Relaxed structures from a DFT study of cleavage through a sheet of Ge on Si sites in the (100) plane of Si (Fd-3m); 1.69 Ge per nm² or 1 per 4 primitive cells of the plane, neutral cell, cut between atomic planes 1.36 Å apart

They can include metastable forms, forms that only their symmetry keeps from distorting, and reference structures, such as a clean host or a free molecule. Many lattices were held, and may come from another functional. Learned potentials proposed many of the starting structures, and made any amorphous part.

A slab (1 Ge and 55 Si atoms), relaxed in r2SCAN with the first 16 atoms held:
56
Lattice="7.6933 0 0 0 7.6933 0 0 0 30.2" pbc="T T F"
Si 0 0 13.05
Si 3.847 0 13.05
Si 0 3.847 13.05
Si 3.847 3.847 13.05
Si 1.923 0 14.41
Si 5.77 0 14.41
Si 1.923 3.847 14.41
Si 5.77 3.847 14.41
Si 1.923 1.923 15.77
Si 5.77 1.923 15.77
Si 1.923 5.77 15.77
Si 5.77 5.77 15.77
Si 0 1.923 17.13
Si 3.847 1.923 17.13
Si 0 5.77 17.13
Si 3.847 5.77 17.13
Si 4.481 1.925 6.127
Si 7.061 5.771 6.121
Si 6.703 1.924 6.839
Si 4.836 5.771 6.836
Si 3.953 0.105 7.572
Si 3.954 3.744 7.573
Si 7.585 3.953 7.572
Si 7.585 7.589 7.573
Si 1.922 0 8.823
Si 1.922 3.847 8.823
Si 5.77 3.847 9.107
Si 5.769 7.692 9.106
Si 1.895 1.924 10.232
Si 1.951 5.77 10.233
Si 5.738 1.923 10.432
Si 5.801 5.769 10.434
Si 0.014 1.923 11.689
Si 3.784 1.923 11.693
Si 0.063 5.77 11.693
Si 3.831 5.77 11.69
Si 0.015 0 18.49
Si 3.785 0 18.488
Si 0.058 3.847 18.488
Si 3.833 3.847 18.489
Si 5.74 -0.001 19.748
Si 5.798 3.846 19.755
Si 1.895 0 19.948
Si 1.952 3.847 19.939
Si 5.766 1.92 21.079
Si 5.766 5.773 21.079
Si 1.928 1.928 21.352
Si 1.928 5.765 21.351
Si 3.948 1.814 22.614
Si 7.591 2.054 22.592
Si 7.591 5.64 22.592
Si 3.948 5.88 22.614
Si 4.835 3.847 23.334
Ge 6.723 0 23.426
Si 7.058 3.847 24.043
Si 4.408 0 24.099

A slab (1 Ge and 55 Si atoms), relaxed in r2SCAN with the first 16 atoms held:
56
Lattice="7.6933 0 0 0 7.6933 0 0 0 30.2" pbc="T T F"
Si 0 0 13.05
Si 3.847 0 13.05
Si 0 3.847 13.05
Si 3.847 3.847 13.05
Si 1.923 0 14.41
Si 5.77 0 14.41
Si 1.923 3.847 14.41
Si 5.77 3.847 14.41
Si 1.923 1.923 15.77
Si 5.77 1.923 15.77
Si 1.923 5.77 15.77
Si 5.77 5.77 15.77
Si 0 1.923 17.13
Si 3.847 1.923 17.13
Si 0 5.77 17.13
Si 3.847 5.77 17.13
Si 4.48 1.924 6.125
Si 7.058 5.77 6.128
Si 6.702 1.923 6.837
Si 4.835 5.771 6.839
Si 3.953 0.105 7.573
Si 3.955 3.743 7.574
Si 7.585 3.949 7.574
Si 7.586 7.591 7.574
Si 1.923 0.001 8.823
Si 1.923 3.846 8.822
Si 5.769 0 9.107
Si 5.769 3.846 9.109
Si 1.896 1.924 10.232
Si 1.951 5.769 10.231
Si 5.739 1.922 10.436
Si 5.801 5.771 10.435
Si 0.018 1.923 11.69
Si 3.782 1.923 11.694
Si 0.064 5.77 11.693
Si 3.829 5.77 11.69
Si 0.04 0 18.486
Si 3.818 0 18.49
Si 3.891 3.847 18.489
Si 7.658 3.847 18.491
Si 5.778 0 19.754
Si 1.93 3.847 19.76
Si 1.927 0 19.934
Si 5.773 3.847 19.936
Si 5.773 1.82 21.212
Si 1.907 2.024 21.221
Si 1.908 5.67 21.221
Si 5.773 5.874 21.212
Si 0.008 1.833 22.617
Si 3.861 1.989 22.591
Si 3.861 5.705 22.591
Si 0.008 5.86 22.618
Si 6.734 3.846 23.307
Si 2.872 0 23.354
Si 4.502 3.847 23.928
Ge 0.577 0 24.172

A slab (1 Ge and 55 Si atoms), relaxed in r2SCAN with the first 16 atoms held:
56
Lattice="7.6933 0 0 0 7.6933 0 0 0 30.2" pbc="T T F"
Si 0 0 13.05
Si 3.847 0 13.05
Si 0 3.847 13.05
Si 3.847 3.847 13.05
Si 1.923 0 14.41
Si 5.77 0 14.41
Si 1.923 3.847 14.41
Si 5.77 3.847 14.41
Si 1.923 1.923 15.77
Si 5.77 1.923 15.77
Si 1.923 5.77 15.77
Si 5.77 5.77 15.77
Si 0 1.923 17.13
Si 3.847 1.923 17.13
Si 0 5.77 17.13
Si 3.847 5.77 17.13
Si 4.479 1.931 6.125
Si 7.06 5.771 6.126
Si 6.701 1.926 6.839
Si 4.838 5.778 6.839
Si 3.953 0.111 7.57
Si 3.956 3.749 7.577
Si 7.584 3.953 7.574
Si 7.584 7.59 7.573
Si 1.923 0.002 8.82
Si 1.923 3.849 8.821
Si 5.77 3.841 9.112
Si 5.769 7.688 9.108
Si 1.894 1.925 10.229
Si 1.952 5.771 10.228
Si 5.738 1.918 10.438
Si 5.801 5.766 10.438
Si 0.019 1.923 11.69
Si 3.779 1.923 11.693
Si 0.068 5.771 11.693
Si 3.827 5.77 11.69
Si 3.908 -0.001 18.49
Si 7.679 0 18.495
Si 3.868 3.847 18.488
Si 7.625 3.847 18.483
Si 1.892 3.85 19.734
Si 1.956 0.003 19.765
Si 5.743 3.846 19.946
Si 5.797 7.692 19.941
Si 1.915 1.942 21.08
Si 1.916 5.758 21.084
Si 5.776 1.919 21.345
Si 5.777 5.772 21.347
Si 3.751 1.835 22.597
Si 0.097 2.023 22.611
Si 0.095 5.656 22.617
Si 3.753 5.862 22.601
Si 0.979 7.686 23.306
Si 2.882 3.848 23.372
Si 3.201 0.002 24.02
Ge 0.58 3.837 24.214

A periodic cell of the crystal with a sheet of the guest (GeSi55), relaxed in r2SCAN with its height free:
{"group": "C2", "cell": {"a": 10.88, "b": 10.88, "c": 19.254, "beta": 98.12}, "sites": [["Ge", "2b", 0, 0.2415, 0.5], ["Si", "2a", 0, 0.1165, 0], ["Si", "2a", 0, 0.6163, 0], ["Si", "2b", 0, 0.7414, 0.5], ["Si", "4c", 0.0356, 0.3663, 0.1428], ["Si", "4c", 0.0358, 0.9908, 0.6433], ["Si", "4c", 0.0358, 0.8665, 0.1425], ["Si", "4c", 0.0359, 0.492, 0.6433], ["Si", "4c", 0.0709, 0.6168, 0.2852], ["Si", "4c", 0.0714, 0.1164, 0.2856], ["Si", "4c", 0.0715, 0.2414, 0.7858], ["Si", "4c", 0.0716, 0.7414, 0.7864], ["Si", "4c", 0.1071, 0.8664, 0.4286], ["Si", "4c", 0.1072, 0.9915, 0.9287], ["Si", "4c", 0.1072, 0.4912, 0.9287], ["Si", "4c", 0.1085, 0.3681, 0.4274], ["Si", "4c", 0.1427, 0.2413, 0.0715], ["Si", "4c", 0.1428, 0.6165, 0.5714], ["Si", "4c", 0.143, 0.7413, 0.0713], ["Si", "4c", 0.1447, 0.1148, 0.5725], ["Si", "4c", 0.1783, 0.866, 0.7149], ["Si", "4c", 0.1785, 0.9913, 0.2142], ["Si", "4c", 0.1785, 0.4914, 0.2142], ["Si", "4c", 0.1786, 0.3664, 0.7144], ["Si", "4c", 0.2136, 0.7414, 0.3568], ["Si", "4c", 0.2143, 0.1164, 0.8572], ["Si", "4c", 0.2145, 0.6161, 0.8574], ["Si", "4c", 0.2148, 0.2414, 0.3567], ["Si", "4c", 0.2499, 0.3663, 0.0001], ["Si", "4c", 0.25, 0.9914, 0.5]]}
